Relaxed structures: Pa-3 PtP2(110) on P31c Ge3N4(10-10)

1 cell of PtP2(110) on 1 of Ge3N4(10-10), with [001] along [0001]; the film is strained by +3.9% and +1.6% in the plane and −1.3% along its normal. The learned potential PET-MAD placed the film on the substrate, for up to three pairs of terminations. DFT then relaxed up to 6 Å on each side of the interface, with the rest of the substrate held and the rest of the film rigid, and the same atoms of each slab alone.

The interface (36 Ge, 48 N, 44 P and 22 Pt atoms), relaxed in r2SCAN+rVV10:
150
Lattice="5.9356 0 0 0 8.2073 0 0 0 56" pbc="T T F"
Ge 5.858 0.799 6.775
N 1.714 1.063 6.921
N 2.252 4.078 7.13
N 4.511 1.734 7.405
N 0.108 7.285 7.356
Ge 2.747 2.467 7.469
N 3.145 6.63 7.747
Ge 1.814 7.738 8.016
Ge 2.812 4.948 8.592
Ge 4.748 6.827 8.579
Ge 4.685 1.698 9.318
N 4.598 5.161 9.304
N 3.068 2.528 9.419
N 1.698 0.004 9.791
N 0.208 2.604 9.826
N 4.726 8.18 9.825
N 1.564 5.278 9.968
Ge 5.91 4.372 10.305
Ge 1.727 1.727 10.371
Ge 1.751 6.816 10.954
Ge 4.731 7.851 11.598
N 0.26 6.886 12.015
N 3.227 6.915 12.032
N 5.563 4.104 12.129
N 1.616 1.777 12.201
N 4.583 1.226 12.519
Ge 5.935 2.436 12.809
Ge 5.935 5.526 13.233
Ge 2.967 1.423 13.394
Ge 2.967 6.54 13.819
N 1.616 5.329 14.108
N 4.583 5.88 14.426
N 2.595 0 14.498
N 0.26 2.811 14.596
N 3.227 2.782 14.612
Ge 1.762 3.767 15.067
Ge 4.73 2.712 15.676
Ge 2.967 0.245 16.283
Ge 4.73 5.831 16.259
N 4.583 1.101 16.55
N 1.767 4.104 16.868
N 4.735 4.104 16.868
N 0.26 6.717 16.884
N 3.227 6.717 16.851
N 1.616 1.101 17.186
Ge 5.935 0.245 17.453
Ge 1.762 5.831 17.477
Ge 1.762 2.712 18.059
Ge 4.73 3.767 18.669
N 0.26 2.782 19.123
N 3.227 2.811 19.14
N 5.563 0 19.237
N 1.616 5.88 19.309
N 4.583 5.329 19.627
Ge 5.935 6.54 19.917
Ge 5.935 1.423 20.341
Ge 2.967 5.526 20.502
Ge 2.967 2.436 20.926
N 1.616 1.226 21.216
N 4.583 1.777 21.534
N 2.595 4.104 21.606
N 0.26 6.915 21.703
N 3.227 6.886 21.72
Ge 1.761 7.861 22.177
Ge 4.731 6.818 22.778
Ge 4.722 1.778 23.368
Ge 2.898 4.417 23.413
N 3.193 2.658 23.821
N 4.508 5.29 23.815
N 4.735 0.013 23.92
N 0.215 2.731 23.984
N 1.76 8.202 23.967
Ge 1.745 1.773 24.405
N 1.551 5.25 24.441
Ge 5.857 4.403 24.755
Ge 1.794 6.881 25.305
Ge 4.611 7.874 25.708
N 1.783 1.979 26.176
N 4.564 1.424 26.257
N 0.29 7.169 26.393
N 3.203 7 26.465
N 5.529 4.048 26.601
Ge 0.159 2.112 26.961
Ge 3.132 1.68 27.382
P 0.599 8.043 27.813
P 5.016 4.519 28.152
Pt 2.758 7.759 28.555
Pt 2.841 3.687 28.753
P 0.535 3.041 28.963
P 5.085 7.712 29.395
P 2.12 5.746 29.659
P 2.155 0.655 30.541
Pt 5.769 1.57 30.624
P 3.508 2.422 30.577
Pt 5.795 5.749 30.562
P 3.471 5.682 31.393
P 0.503 3.658 31.707
Pt 2.806 3.614 32.549
P 5.093 0.374 32.573
P 0.488 6.827 32.563
Pt 2.799 7.71 32.558
P 5.102 3.609 33.437
P 2.134 1.559 33.671
P 2.132 4.782 34.546
Pt 5.759 1.557 34.552
Pt 5.758 5.661 34.551
P 3.451 6.544 34.553
P 3.449 1.559 35.429
P 0.479 7.712 35.665
P 0.484 2.728 36.542
Pt 2.792 3.612 36.544
P 5.1 4.49 36.548
Pt 2.791 7.713 36.544
P 5.102 7.713 37.424
P 2.134 5.662 37.658
P 2.132 0.678 38.533
Pt 5.758 1.558 38.538
P 3.451 2.44 38.54
Pt 5.759 5.661 38.539
P 3.449 5.662 39.416
P 0.479 3.609 39.652
P 5.1 0.387 40.535
Pt 2.791 3.609 40.531
P 0.484 6.832 40.529
Pt 2.792 7.716 40.53
P 5.102 3.609 41.411
P 2.134 1.559 41.645
Pt 5.759 1.557 42.526
P 2.132 4.782 42.52
Pt 5.758 5.661 42.525
P 3.451 6.544 42.527
P 3.449 1.559 43.403
P 0.479 7.712 43.639
P 0.499 2.775 44.47
Pt 2.792 3.63 44.504
P 5.106 4.525 44.547
Pt 2.79 7.699 44.537
P 5.102 7.68 45.392
P 2.155 5.645 45.732
Pt 5.769 1.565 46.366
P 3.476 2.393 46.38
P 2.078 0.721 46.464
Pt 5.738 5.673 46.612
P 3.465 5.599 47.544
P 0.507 3.531 47.734
Pt 2.896 3.398 48.313
Pt 2.736 7.739 48.273
P 4.953 0.477 48.363
P 0.536 7.006 48.559
P 4.949 2.665 49.224

The strained slab of Pa-3 PtP2(110) alone (44 P and 22 Pt atoms), relaxed in r2SCAN+rVV10:
66
Lattice="5.9356 0 0 0 8.2073 0 0 0 34.56" pbc="T T F"
P 0.635 0.392 6.538
P 5.011 4.331 7.2
P 0.581 2.608 7.408
Pt 2.826 3.551 7.523
Pt 2.704 7.947 7.503
P 5.103 7.802 8.085
P 2.101 5.708 8.262
Pt 5.79 5.643 9.196
P 3.513 2.424 9.344
P 2.122 0.745 9.419
Pt 5.771 1.569 9.419
P 3.443 5.685 10.072
P 0.489 3.654 10.423
P 5.094 0.365 11.335
Pt 2.793 3.647 11.284
P 0.482 6.809 11.252
Pt 2.799 7.707 11.299
P 5.105 3.625 12.177
P 2.136 1.575 12.411
Pt 5.762 1.573 13.292
P 2.135 4.798 13.286
Pt 5.761 5.677 13.291
P 3.454 6.56 13.293
P 3.451 1.574 14.169
P 0.482 7.728 14.405
P 0.486 2.744 15.282
Pt 2.794 3.628 15.283
P 5.103 4.506 15.287
Pt 2.793 7.729 15.283
P 5.105 7.729 16.163
P 2.136 5.678 16.398
P 2.135 0.694 17.272
Pt 5.761 1.573 17.278
P 3.454 2.456 17.28
Pt 5.762 5.677 17.279
P 3.451 5.678 18.156
P 0.482 3.624 18.392
P 5.103 0.403 19.274
Pt 2.793 3.625 19.27
P 0.486 6.848 19.269
Pt 2.794 7.732 19.27
P 5.105 3.625 20.15
P 2.136 1.575 20.385
Pt 5.762 1.573 21.266
P 2.135 4.798 21.259
Pt 5.761 5.677 21.265
P 3.454 6.56 21.267
P 3.451 1.574 22.143
P 0.482 7.728 22.379
P 0.501 2.791 23.21
Pt 2.794 3.646 23.243
P 5.109 4.541 23.287
Pt 2.792 7.715 23.277
P 5.104 7.696 24.132
P 2.158 5.661 24.472
Pt 5.772 1.581 25.106
P 3.479 2.409 25.119
P 2.08 0.737 25.203
Pt 5.741 5.689 25.351
P 3.467 5.614 26.284
P 0.51 3.547 26.474
Pt 2.739 7.755 27.013
P 4.955 0.493 27.102
Pt 2.898 3.414 27.053
P 0.538 7.022 27.299
P 4.951 2.681 27.964
